Relaxed crystal structures

TaNbO2N2 (C2/m), relaxed in r2SCAN:
{"group": "C2/m", "cell": {"a": 13.086, "b": 3.855, "c": 6.746, "beta": 107.77}, "sites": [["Ta", "4i", 0.1046, 0, 0.211], ["Nb", "4i", 0.1857, 0, 0.8065], ["O", "4i", 0.1411, 0, 0.5068], ["O", "4i", 0.3681, 0, 0.7905], ["N", "4i", 0.0539, 0, 0.8625], ["N", "4i", 0.2575, 0, 0.148]]}

TaNbO2N2 (P21), relaxed in r2SCAN:
{"group": "P2_1", "cell": {"a": 4.976, "b": 5.039, "c": 5.19, "beta": 99.67}, "sites": [["Ta", "2a", 0.2091, 0.0453, 0.0338], ["Nb", "2a", 0.7947, 0.9521, 0.4691], ["O", "2a", 0.4373, 0.1719, 0.401], ["O", "2a", 0.5602, 0.8203, 0.097], ["N", "2a", 0.0547, 0.7431, 0.2724], ["N", "2a", 0.9442, 0.2541, 0.2265]]}
